Relaxed structures: amorphous SiO2/HfO2 with an oxide layer of 75% U and 25% Ac

Each slab has the added oxide between SiO2 below and HfO2 above. Learned potentials melted, quenched and relaxed it. DFT then relaxed only its middle, for up to 12 steps.

A slab (Ac2Hf24O117Si24U6), relaxed in r2SCAN:
173
Lattice="10.5 0 0 0 10.5 0 0 0 30" pbc="T T F"
O 3.533 9.895 5.033
O 1.272 0.677 5.122
O 3.287 2.171 5.089
O 3.229 7.18 5.383
O 9.991 2.781 5.476
Si 2.821 0.724 5.636
O 2.45 4.68 5.6
O 9.232 0.253 5.825
O 5.011 3.895 5.777
Si 0.002 1.269 5.883
O 7.404 2.807 5.933
Si 3.462 3.5 5.996
Si 3.416 8.642 6.064
Si 2.376 6.126 6.294
Si 8.826 3.444 6.404
O 8.62 5.064 6.503
O 0.836 6.633 6.456
Si 6.089 3.212 6.78
O 1.993 8.897 6.86
O 4.726 8.61 6.997
O 7.237 9.408 6.951
Si 8.752 9.887 7.125
O 3.221 0.674 7.242
O 6.768 6.92 7.197
O 9.786 8.64 7.297
O 0.48 1.343 7.443
Si 0.744 7.982 7.386
O 5.498 1.942 7.602
O 3.233 3.182 7.595
Si 7.53 5.58 7.619
Si 6.188 8.374 7.615
O 6.457 4.384 7.832
O 3.021 6.167 7.809
O 9.069 2.975 7.946
Si 3.953 1.817 8.144
O 8.807 0.345 8.444
Si 9.789 1.639 8.503
O 1.067 7.398 8.913
O 8.168 5.744 9.064
Si 2.038 6.077 9.129
O 1.206 4.676 9.203
O 6.472 8.619 9.196
O 3.759 1.692 9.733
O 10.355 2.305 9.851
Si 0.288 3.84 10.273
O 2.975 6.104 10.47
Si 8.261 5.551 10.667
O 5.529 6.912 10.711
Si 6.74 8.013 10.676
O 9.741 4.928 10.832
O 8.052 7.135 11.107
O 3.495 8.525 11.168
Si 4.204 1.867 11.302
Si 4.048 6.987 11.289
O 5.779 2.102 11.365
O 7.311 4.591 11.547
O 1.075 3.407 11.574
O 6.696 9.266 11.7
O 0.677 0.217 11.832
O 3.64 0.517 12.062
O 3.454 3.008 12.175
O 8.839 2.191 12.336
U 2.451 9.488 12.629
Si 2.056 3.499 12.808
O 1.475 7.624 12.821
U 7.054 2.884 12.913
O 4.31 6.686 12.899
Si 7.198 9.759 13.182
O 2.268 5.02 13.298
U 10.257 0.929 13.354
O 8.846 9.664 13.375
O 6.785 0.773 13.517
O 5.602 3.563 13.722
Si 1.412 6.305 13.791
O 1.24 2.664 13.964
O 10.412 5.859 14.108
O 3.866 9.052 14.09
O 1.412 10.264 14.122
O 6.626 8.608 14.214
U 4.842 7.389 14.746
O 8.053 3.857 14.891
O 9.447 1.487 14.961
O 6.59 6.062 15.09
O 2.296 6.786 15.125
Ac 8.818 7.492 15.261
Si 7.06 4.693 15.87
O 5.156 1.281 15.957
Ac 10.451 3.929 16.032
O 10.101 9.537 16.069
O 4.974 7.821 16.472
O 5.792 3.993 16.555
O 0.092 6.481 16.599
Si 1.671 6.802 16.705
O 2.652 2.023 17.01
U 9.123 0.234 17.097
O 8.077 5.207 17.075
U 4.619 2.363 17.271
O 2.307 5.414 17.311
O 2.093 8.241 17.273
O 7.889 8.957 17.344
O 0.007 1.781 17.351
O 7.817 1.602 17.511
Hf 1.571 1.472 18.65
O 0.473 10.174 18.748
O 5.537 1.199 18.889
O 3.901 3.524 18.866
O 3.092 0.064 19.118
O 1.226 3.51 19.072
O 9.002 6.964 19.114
O 8.993 3.434 19.166
Hf 7.911 5.203 19.163
O 1.13 6.839 19.238
O 3.597 7.065 19.192
Hf 2.159 8.67 19.224
Hf 7.639 8.481 19.326
Hf 2.375 5.218 19.352
O 8.429 10.491 19.375
Hf 7.479 1.922 19.633
O 6.498 3.799 19.647
O 6.51 6.648 19.633
O 5.91 9.043 20.208
Hf 4.654 0.171 20.54
O 0.761 1.55 20.584
Hf 4.845 7.228 20.635
Hf 4.846 3.296 20.722
Hf 10.349 3.431 20.679
Hf 10.285 6.905 20.717
Hf 10.068 10.386 20.677
O 0.803 8.754 20.851
O 0.964 5.148 20.987
O 3.879 5.202 21.006
O 3.519 1.825 21.128
O 8.848 5.23 21.075
O 8.742 8.641 21.107
O 3.547 8.825 21.096
O 6.117 1.667 21.155
O 8.837 1.779 21.18
O 4.725 3.493 22.78
O 9.977 3.487 22.796
O 4.726 6.994 22.776
O 9.977 6.989 22.797
O 4.724 10.495 22.779
O 9.975 10.486 22.794
O 2.199 3.493 22.978
O 7.451 3.495 22.985
O 2.196 6.992 22.973
O 7.453 6.997 22.985
O 2.197 10.49 22.975
O 7.449 10.499 22.986
Hf 3.316 1.742 23.261
Hf 8.567 1.745 23.28
Hf 3.315 5.244 23.26
Hf 8.568 5.245 23.281
Hf 3.315 8.742 23.258
Hf 8.567 8.748 23.279
Hf 0.736 3.489 24.375
Hf 5.977 3.496 24.368
Hf 0.735 6.99 24.375
Hf 5.977 6.997 24.365
Hf 0.735 10.488 24.373
Hf 5.976 10.498 24.368
O 4.686 1.749 24.736
O 9.944 1.739 24.749
O 4.684 5.25 24.735
O 4.685 8.747 24.732
O 1.887 1.739 24.793
O 7.127 1.749 24.803
O 1.883 5.244 24.793
O 7.125 5.247 24.797
O 9.94 5.238 24.753
O 1.884 8.737 24.793
O 7.125 8.748 24.799
O 9.94 8.746 24.752

A slab (Ac2Hf24O117Si24U6), relaxed in r2SCAN:
173
Lattice="10.5 0 0 0 10.5 0 0 0 30" pbc="T T F"
O 6.418 1.572 5.123
O 6.151 4.342 5.149
O 4.098 6.416 5.124
O 1.29 6.825 5.168
O 8.534 3.008 5.296
O 9.166 7.465 5.268
O 7.341 9.453 5.43
O 0.769 2.7 5.695
Si 6.956 3.012 5.692
O 6.619 6.899 5.7
O 4.811 10.078 5.688
O 10.021 4.987 5.758
Si 5.498 5.743 5.756
Si 6.309 0.128 5.882
Si 10.364 6.546 5.898
Si 2.75 7.057 5.863
Si 7.791 7.989 5.983
Si 9.867 3.431 6.103
O 2.774 8.665 6.094
O 2.642 0.963 6.153
Si 3.431 10.082 6.517
Si 2.055 2.389 6.651
O 3.116 3.634 6.671
O 6.863 2.955 7.325
O 5.06 5.32 7.263
O 2.64 6.227 7.257
O 6.517 0.387 7.467
O 10.346 6.828 7.509
Si 3.524 4.917 7.616
O 8.091 8.083 7.59
O 9.66 3.035 7.678
O 3.594 10.123 8.123
O 1.585 2.335 8.209
Si 6.589 1.735 8.353
Si 9.029 7.041 8.429
O 8.13 5.674 8.603
Si 0.272 3.011 8.821
O 3.247 4.631 9.185
O 7.911 1.462 9.314
O 5.339 1.96 9.311
O 0.642 4.424 9.465
O 1.66 8.918 9.577
Si 2.955 9.911 9.606
O 9.779 7.68 9.717
Si 7.535 5.096 10.035
O 10.339 2.025 10.106
O 6.017 4.713 10.123
Si 1.984 5.005 10.148
O 2.261 0.758 10.297
O 8.518 3.809 10.312
O 1.695 6.55 10.407
Si 0.74 7.851 10.374
Si 8.595 2.23 10.528
O 4.133 9.389 10.559
Si 0.886 1.058 11.109
O 7.934 6.235 11.118
Ac 4.709 3.156 11.281
O 10.375 10.343 11.284
O 2.421 4.445 11.584
O 5.916 7.797 11.77
O 8.335 8.761 11.783
O 8.404 1.739 12.002
O 0.424 8.052 11.993
Si 4.647 8.78 11.989
Si 7.454 7.431 12.062
Si 9.774 9.232 12.322
O 1.215 1.864 12.429
O 3.429 7.752 12.435
O 6.423 3.604 12.956
O 4.977 9.961 13.007
O 9.239 4.156 13.185
U 2.506 6.098 13.238
O 4.121 5.26 13.414
O 7.785 6.943 13.589
O 3.602 2.258 13.7
U 8.013 2.98 13.844
O 9.637 9.702 13.821
O 7.066 1.266 14.413
O 1.371 4.698 14.389
U 1.887 2.16 14.455
O 10.074 2.183 14.803
O 1.177 0.283 15.036
O 2.659 7.097 14.97
Hf 5.515 10.3 14.958
O 6.266 8.496 15.193
O 8.25 4.915 15.483
O 3.681 10.143 15.549
U 7.525 6.925 15.62
U 9.554 0.372 15.662
Hf 10.408 5.083 15.868
O 9.571 6.901 16.176
O 2.446 2.069 16.294
O 8.656 9.407 16.286
Si 2.519 7.203 16.633
O 8.198 1.72 16.72
O 5.766 0.634 16.86
O 1.641 8.552 16.935
O 1.462 6.012 16.982
Hf 2.381 10.419 16.973
O 5.947 3.335 17.152
O 10.421 3.79 17.234
Si 6.681 1.899 17.28
O 3.968 7.336 17.309
O 6.95 7.101 17.405
O 0.327 0.364 17.473
Ac 10.309 7.499 18.639
O 3.334 9.897 18.689
O 6.63 1.772 18.944
O 4.039 2.14 19.04
O 6.307 5.364 19.035
O 3.825 5.45 18.966
O 9.034 5.477 19.048
Hf 5.221 7.124 18.962
O 8.684 9.304 19.06
U 5.083 3.755 19.2
Hf 10.154 3.87 19.221
O 5.903 9.025 19.172
O 9.258 2.087 19.274
Hf 9.977 0.233 19.354
Hf 5.08 0.315 19.459
O 1.342 4.317 19.986
O 1.624 7.249 20.131
O 0.968 9.799 20.081
Hf 2.666 5.584 20.636
Hf 2.684 9.028 20.614
Hf 7.785 2.014 20.748
Hf 7.789 5.563 20.666
O 6.56 7.176 20.663
Hf 7.525 8.955 20.703
O 6.634 3.685 20.765
O 6.579 0.317 20.923
O 4.006 7.381 20.857
O 4.063 4.039 21.041
O 3.965 0.053 21.091
O 9.139 3.837 21.112
O 9.031 7.327 21.06
O 9.106 0.338 21.17
O 2.725 2.058 22.755
O 7.975 2.058 22.758
O 2.725 5.56 22.755
O 7.975 5.559 22.758
O 2.726 9.058 22.755
O 7.976 9.056 22.757
O 0.003 2.055 22.957
O 5.255 2.057 22.953
O 0.003 5.555 22.956
O 5.255 5.556 22.952
O 0.004 9.056 22.954
O 5.254 9.058 22.952
Hf 4.143 0.308 23.239
Hf 9.393 0.303 23.242
Hf 4.142 3.808 23.238
Hf 9.391 3.804 23.243
Hf 4.141 7.307 23.238
Hf 9.391 7.304 23.243
Hf 1.479 2.055 24.342
Hf 6.728 2.056 24.343
Hf 1.479 5.554 24.343
Hf 6.728 5.556 24.343
Hf 1.48 9.053 24.341
Hf 6.727 9.056 24.342
O 2.776 0.306 24.712
O 8.025 0.305 24.715
O 2.774 3.807 24.711
O 8.024 3.808 24.716
O 2.775 7.307 24.714
O 8.024 7.307 24.717
O 0.334 0.304 24.768
O 5.583 0.307 24.765
O 0.334 3.805 24.77
O 5.583 3.808 24.766
O 0.335 7.305 24.767
O 5.583 7.307 24.764

A slab (Ac2Hf24O117Si24U6), relaxed in r2SCAN:
173
Lattice="10.5 0 0 0 10.5 0 0 0 30" pbc="T T F"
O 2.559 4.74 5.09
O 4.433 6.752 5.104
O 5.259 4.156 5.16
O 10.474 4.151 5.427
Si 4.066 5.213 5.538
O 2.59 8.597 5.537
O 5.955 1.586 5.644
O 5.133 9.379 5.6
O 7.864 3.404 5.838
O 10.284 9.016 5.815
Si 4.122 8.143 5.943
Si 6.244 3.152 6.024
Si 1.242 4.993 6.042
O 0.971 6.608 6.073
O 7.634 10.082 6.101
Si 1.165 8.214 6.244
Si 6.064 0.06 6.258
Si 9.262 3.897 6.502
Si 8.955 9.348 6.74
O 3.843 5.244 7.137
O 9.126 5.378 7.144
O 8.441 7.936 7.314
O 4.256 7.725 7.541
O 5.896 3.523 7.57
O 1.379 4.453 7.593
O 9.848 2.943 7.716
O 5.434 0.229 7.758
O 1.408 8.662 7.777
O 6.817 6.023 7.918
Si 8.358 6.497 7.994
O 9.446 10.3 7.954
Si 3.867 6.323 8.331
Si 6.134 4.733 8.631
Si 0.545 3.571 8.691
O 4.835 5.49 9.312
O 2.748 7.073 9.277
Si 1.836 8.45 9.266
Si 5.878 0.318 9.35
O 1.323 2.225 9.35
O 7.489 0.473 9.479
O 8.899 6.468 9.462
Si 8.949 10.301 9.507
O 2.123 10.016 9.727
O 6.773 3.975 9.916
O 0.322 4.566 9.977
O 5.402 1.671 10.118
O 0.531 8.02 10.069
O 5.29 9.503 10.137
Si 1.234 0.828 10.238
O 8.662 8.869 10.224
O 10.127 0.537 10.321
Si 9.56 7.547 10.45
Si 6.07 2.918 10.946
Si 0.478 5.358 11.414
O 6.344 7.385 11.543
Si 5.237 8.555 11.463
O 1.851 6.225 11.59
O 9.813 6.51 11.685
O 1.735 0.924 11.804
O 4.811 3.54 11.787
O 3.743 7.985 11.8
O 7.207 2.59 12.077
Si 2.347 7.491 12.459
O 0.446 4.32 12.62
O 1.382 8.823 12.553
O 8.63 8.652 12.816
O 5.72 9.395 12.787
Si 1.795 10.34 13.033
O 8.027 5.202 13.241
Si 4.527 3.271 13.362
U 7.328 7.654 13.475
O 4.918 1.746 13.739
O 3.219 10.158 13.747
O 3.036 3.677 13.798
U 7.775 3.519 13.924
O 2.284 6.897 14.012
O 0.729 0.361 14.162
O 5.613 4.092 14.278
O 9.978 2.742 14.386
Hf 1.214 4.081 14.417
O 6.055 6.78 14.392
Hf 5.052 10.448 14.367
O 7.517 1.972 15.005
O 6.943 9.37 15.026
Si 0.193 1.481 15.171
O 10.357 5.651 15.16
O 9.524 8.327 15.498
U 1.139 7.127 15.772
O 1.347 2.441 15.851
O 7.891 4.337 15.984
O 2.106 5.08 16.147
O 1.899 8.836 16.204
O 9.695 0.865 16.288
O 4.486 10.329 16.321
O 4.372 7.542 16.378
Ac 4.974 5.008 16.544
U 8.34 9.406 16.588
Hf 8.281 2.377 17.031
Hf 8.978 5.711 17.086
O 7.618 7.236 17.121
O 7.299 0.338 17.182
O 0.137 6.872 17.453
U 3.753 8.916 17.541
O 3.481 3.186 17.568
O 9.832 3.715 17.596
O 6.541 2.943 17.73
Hf 1.504 3.645 17.668
O 2.683 7.291 18.316
O 2.618 10.383 18.609
O 8.774 9.189 18.679
O 5.704 5.77 18.777
O 5.41 8.455 18.886
O 8.595 5.737 19.004
O 5.185 0.593 19.12
O 8.507 1.634 19.121
Hf 3.479 1.823 19.053
O 1.409 5.04 19.136
O 1.539 2.309 19.164
Hf 7.117 7.247 19.274
Hf 6.518 2.162 19.582
O 4.683 3.122 20.007
O 0.753 8.5 20.078
U 1.835 6.797 20.162
Ac 9.578 3.972 20.395
Hf 8.658 10.321 20.378
O 7.129 3.711 20.608
Hf 5.419 4.929 20.583
O 7.149 8.865 20.631
Hf 5.23 9.687 20.593
Hf 1.81 10.152 20.574
O 3.339 8.714 20.68
O 10.477 0.577 20.999
O 3.449 0.83 21.033
O 3.589 5.96 20.984
O 6.962 0.788 21.068
O 0.138 6.16 21.083
O 6.836 6.307 21.059
O 1.775 4.83 22.703
O 5.276 4.83 22.703
O 8.778 4.83 22.702
O 1.777 10.079 22.704
O 5.275 10.079 22.704
O 8.778 10.079 22.705
O 1.776 2.104 22.897
O 5.276 2.105 22.899
O 8.774 2.105 22.896
O 1.776 7.356 22.895
O 5.276 7.356 22.898
O 8.776 7.356 22.896
Hf 0.024 0.99 23.186
Hf 3.526 0.99 23.187
Hf 7.025 0.991 23.188
Hf 0.025 6.24 23.185
Hf 3.525 6.241 23.185
Hf 7.025 6.241 23.186
Hf 1.776 3.576 24.286
Hf 5.276 3.577 24.286
Hf 8.776 3.577 24.286
Hf 1.776 8.826 24.287
Hf 5.277 8.826 24.288
Hf 8.777 8.826 24.288
O 0.025 2.429 24.709
O 3.526 2.429 24.712
O 7.025 2.428 24.715
O 0.025 4.871 24.659
O 3.525 4.87 24.659
O 7.028 4.87 24.659
O 0.026 7.678 24.711
O 3.525 7.678 24.711
O 7.027 7.678 24.713
O 0.027 10.121 24.662
O 3.526 10.12 24.663
O 7.026 10.119 24.662

A slab (Ac2Hf24O117Si24U6), relaxed in r2SCAN:
173
Lattice="10.5 0 0 0 10.5 0 0 0 30" pbc="T T F"
O 8.712 0.802 5.1
O 0.924 1.578 5.214
O 3.571 0.845 5.267
O 9.361 3.34 5.342
O 3.072 6.178 5.255
O 2.744 3.464 5.355
O 8.337 8.736 5.541
O 6.132 10.405 5.498
Si 9.87 1.815 5.679
O 0.664 5.128 5.663
O 4.128 8.732 5.725
Si 2.43 1.911 5.784
O 8.807 6.131 5.751
Si 7.721 10.218 5.843
Si 2.249 4.91 5.904
Si 4.583 10.281 6.025
Si 9.651 4.77 6.085
Si 3.612 7.319 6.312
Si 8.448 7.494 6.581
O 4.711 6.505 7.19
O 9.931 1.533 7.283
O 7.008 7.413 7.275
O 2.352 7.602 7.321
O 2.51 1.845 7.411
O 2.392 4.998 7.529
O 7.852 10.403 7.456
O 4.439 0.126 7.628
O 9.295 4.494 7.658
O 9.434 7.773 7.859
O 7.606 2.42 7.952
O 6.715 4.896 8.04
Si 8.604 1.15 8.137
Si 6.062 6.389 8.05
Si 3.667 1.329 8.429
Si 7.96 3.932 8.41
Si 2.115 6.365 8.36
O 4.771 2.489 8.805
O 0.65 6.328 9.007
Si 9.953 7.346 9.298
O 3.113 6.464 9.615
O 5.83 6.805 9.6
O 3.054 0.633 9.735
O 8.961 0.947 9.667
O 8.147 3.869 10.045
O 8.714 6.634 10.05
O 10.441 8.534 10.301
Si 4.712 2.947 10.402
O 5.355 4.408 10.539
O 0.817 1.424 10.734
O 3.109 2.922 10.901
Si 9.766 1.153 11.036
Si 2.396 1.443 10.962
Si 5.62 5.943 10.95
Si 2.921 6.816 11.181
O 5.439 1.936 11.426
O 3.018 8.45 11.369
Si 8.452 3.744 11.64
Si 8.488 6.466 11.64
O 9.334 2.433 11.903
O 1.798 6.016 11.944
O 6.901 6.248 11.908
O 4.361 6.349 11.879
Si 10.06 8.893 11.859
O 9.39 10.355 11.891
O 9.222 5.102 12.112
O 2.73 0.699 12.365
O 9.025 7.768 12.413
O 7.227 3.639 12.693
O 0.835 9.043 12.808
U 2.82 9.332 13.235
U 5.908 2.183 13.541
O 7.258 0.883 13.562
O 4.842 3.758 13.941
O 2.703 7.617 13.888
Ac 2.656 5.166 14.001
O 4.441 1.055 14.517
O 9.992 0.226 14.835
O 4.391 9.095 15.094
O 2.08 10.26 15.065
O 0.368 6.443 15.181
O 4.585 6.398 15.248
O 10.146 3.088 15.292
U 8.843 1.472 15.369
O 7.248 2.676 15.44
Ac 6.712 5.25 15.387
O 7.549 7.489 15.879
Si 4.203 7.744 16.05
U 3.47 0.356 16.271
O 7.625 10.309 16.336
O 2.435 2.06 16.403
O 1.954 4.811 16.432
O 2.679 7.768 16.618
Hf 0.81 3.11 16.993
U 0.871 6.557 16.95
O 4.877 1.031 17.318
O 5.172 8.165 17.324
O 9.87 1.554 17.359
O 5.771 4.894 17.421
U 7.586 8.708 17.379
O 9.824 7.984 17.502
O 10.417 4.731 18.01
O 7.201 7.345 18.766
O 1.226 2.479 18.901
O 1.393 6.907 18.86
Hf 5.051 4.497 19.125
O 8.811 9.836 19.128
O 6.237 9.925 19.071
O 6.319 2.751 19.159
O 3.777 2.899 19.203
O 3.66 9.927 19.193
O 0.873 9.95 19.177
O 4.072 6.386 19.326
Hf 10.216 1.162 19.401
Hf 4.913 8.271 19.446
Hf 5 1.19 19.5
O 9.235 3.167 19.508
O 9.405 6.274 19.619
Hf 10.25 8.261 19.566
Si 9.985 4.69 19.716
O 0.993 4.688 20.462
O 6.48 4.887 20.526
Hf 2.294 2.901 20.627
Hf 7.586 2.933 20.708
Hf 2.456 6.416 20.669
Hf 7.67 6.509 20.736
Hf 7.488 9.934 20.743
Hf 2.243 9.959 20.719
O 6.353 1.129 21.032
O 1.091 1.202 21.007
O 1.161 8.136 21.01
O 6.319 8.136 20.956
O 8.862 1.147 21.056
O 3.636 1.182 21.12
O 3.634 8.192 21.124
O 3.502 4.649 21.161
O 8.916 4.685 21.233
O 8.899 8.277 21.176
O 2.474 2.932 22.825
O 7.729 2.95 22.824
O 2.48 6.421 22.831
O 7.732 6.449 22.823
O 2.473 9.944 22.834
O 7.726 9.938 22.832
O 5.003 2.941 23.012
O 10.251 2.943 23.026
O 5.005 6.437 23.014
O 10.259 6.444 23.023
O 4.998 9.942 23.028
O 10.252 9.94 23.039
Hf 3.882 1.192 23.315
Hf 9.139 1.193 23.317
Hf 3.883 4.687 23.309
Hf 9.139 4.695 23.31
Hf 3.89 8.186 23.312
Hf 9.139 8.19 23.322
Hf 1.223 2.939 24.413
Hf 6.467 2.945 24.405
Hf 1.222 6.435 24.416
Hf 6.473 6.44 24.405
Hf 1.224 9.938 24.422
Hf 6.47 9.942 24.413
O 0.072 1.193 24.847
O 2.513 1.192 24.791
O 5.32 1.198 24.838
O 7.759 1.199 24.779
O 0.069 4.693 24.843
O 2.512 4.678 24.785
O 5.318 4.691 24.834
O 7.759 4.699 24.776
O 2.514 8.182 24.779
O 5.323 8.188 24.836
O 7.762 8.191 24.788
O 0.074 8.185 24.852

A slab (Ac2Hf24O117Si24U6), relaxed in r2SCAN:
173
Lattice="10.5 0 0 0 10.5 0 0 0 31" pbc="T T F"
O 4.519 5.859 5.476
O 6.736 7.377 5.615
O 4.384 8.617 5.577
O 4.951 3.143 5.81
O 5.227 0.574 6.012
O 8.844 5.83 5.953
Si 5.155 7.275 5.998
O 8.979 3.137 6.152
O 2.621 10.382 6.264
O 0.638 4.596 6.409
Si 4.517 4.554 6.467
Si 8.043 7.101 6.549
Si 4.161 9.939 6.484
O 9.036 8.365 6.611
O 8.569 0.456 6.658
O 1.422 2.11 6.719
Si 9.541 4.578 6.668
Si 5.426 1.963 6.827
Si 8.461 1.982 7.174
O 3.075 4.313 7.16
Si 1.598 0.597 7.3
Si 1.624 3.633 7.274
O 6.899 2.22 7.393
Si 9.264 9.726 7.448
O 0.322 10.137 7.493
O 5.689 4.797 7.573
O 5.017 7.252 7.625
O 7.51 6.721 8.047
O 4.37 9.854 8.123
O 4.508 1.939 8.181
O 9.303 4.631 8.302
Si 6.006 6.187 8.346
O 9.339 2.092 8.555
O 2.257 0.732 8.778
O 1.1 3.578 8.827
O 8.564 9.489 8.915
Si 3.866 0.668 8.964
Si 10.008 3.449 9.187
O 5.769 5.87 9.88
O 4.204 0.611 10.519
Si 8.778 9.608 10.51
O 9.65 3.627 10.72
O 8.673 8.098 11.121
O 10.193 10.228 11.088
O 7.592 0.016 11.21
Si 5.616 5.739 11.463
O 4.096 5.691 11.949
O 6.429 4.379 11.977
O 6.212 7.181 11.972
Si 9.862 4.272 12.188
O 9.689 5.891 12.152
Si 9.314 7.415 12.449
Ac 3.74 0.859 12.698
O 3.573 3.222 12.701
O 0.837 3.911 12.672
Si 10.477 10.03 12.715
Si 7.528 0.265 12.82
O 0.005 8.399 12.917
O 6.796 1.772 13.107
O 8.703 3.603 13.11
Si 7.099 3.477 13.169
O 1.338 0.155 13.311
U 2.7 4.785 13.295
O 9.048 0.117 13.382
Si 6.609 7.789 13.399
O 6.535 9.494 13.411
O 1.984 6.389 13.534
O 8.179 7.423 13.662
O 5.746 6.866 14.442
O 6.586 4.192 14.543
O 2.652 2.143 14.917
O 4.147 4.755 15.195
Si 5.653 5.38 15.214
O 4.204 10.497 15.346
O 2.184 8.717 15.377
O 1.474 4.645 15.544
O 9.8 8.437 15.517
U 2.17 0.337 15.768
O 7.817 0.515 16.033
O 0.203 0.806 16.05
Hf 2.878 3.483 16.618
O 9.48 5.538 16.64
O 6.603 8.645 16.619
O 6.217 5.794 16.686
U 8.828 7.66 16.746
U 5.904 0.113 16.804
Si 0.592 5.262 16.752
Si 2.233 7.918 16.793
O 5.483 1.878 16.907
O 8.789 2.785 17.123
O 1.016 6.841 17.064
O 3.649 7.222 17.116
O 2.612 1.561 17.302
U 9.217 1.016 17.49
O 1.808 9.219 17.707
O 1.097 4.181 17.883
O 4.066 4.215 17.93
Hf 5.463 7.354 17.863
O 9.364 9.458 17.97
O 7.854 7.098 18.221
O 4.655 9.501 18.189
O 7.338 0.359 18.543
O 0.535 0.644 18.823
Ac 7.795 4.509 18.78
O 5.561 6.025 19.396
O 9.578 2.768 19.739
O 9.847 5.471 19.681
U 0.79 9.413 19.686
O 2.616 2.942 19.914
O 5.963 3.259 19.88
Hf 4.203 4.393 19.886
O 2.429 5.475 19.872
O 2.611 8.114 19.871
O 9.591 8.064 19.908
O 6.106 8.46 19.887
Hf 0.829 4.176 20.051
Hf 7.965 9.439 20.164
Hf 4.159 9.453 20.201
O 2.293 10.469 20.699
O 9.812 10.379 20.862
O 4.618 0.724 20.97
O 7.523 0.625 21.176
O 7.71 5.817 21.203
Hf 2.753 1.786 21.449
Hf 9.359 1.797 21.432
Hf 6.107 2.063 21.428
Hf 2.481 6.748 21.442
Hf 9.582 6.654 21.374
Hf 6.047 6.884 21.356
O 4.341 5.759 21.583
O 0.8 2.688 21.795
O 0.785 5.504 21.752
O 0.838 8.139 21.806
O 4.294 3.068 21.937
O 4.338 8.335 21.863
O 7.798 8.322 21.862
O 7.851 3.038 21.971
O 2.566 7.085 23.536
O 6.059 7.08 23.54
O 9.558 7.081 23.537
O 2.569 1.829 23.561
O 6.062 1.826 23.562
O 9.556 1.826 23.563
O 2.566 4.355 23.746
O 2.568 9.612 23.734
O 6.071 9.61 23.737
O 9.566 9.61 23.735
O 6.061 4.353 23.757
O 9.562 4.352 23.752
Hf 0.814 3.24 24.044
Hf 4.313 3.237 24.048
Hf 7.811 3.239 24.05
Hf 0.817 8.495 24.015
Hf 4.318 8.492 24.016
Hf 7.816 8.492 24.019
Hf 2.569 0.571 25.139
Hf 6.069 0.571 25.141
Hf 9.566 0.571 25.14
Hf 2.565 5.833 25.125
Hf 6.062 5.833 25.132
Hf 9.563 5.833 25.127
O 0.815 1.866 25.514
O 4.315 1.865 25.523
O 7.811 1.867 25.524
O 0.813 7.125 25.486
O 4.311 7.125 25.494
O 7.811 7.125 25.495
O 0.816 4.685 25.561
O 4.31 4.683 25.569
O 7.814 4.685 25.567
O 0.818 9.923 25.553
O 4.319 9.921 25.553
O 7.82 9.922 25.558
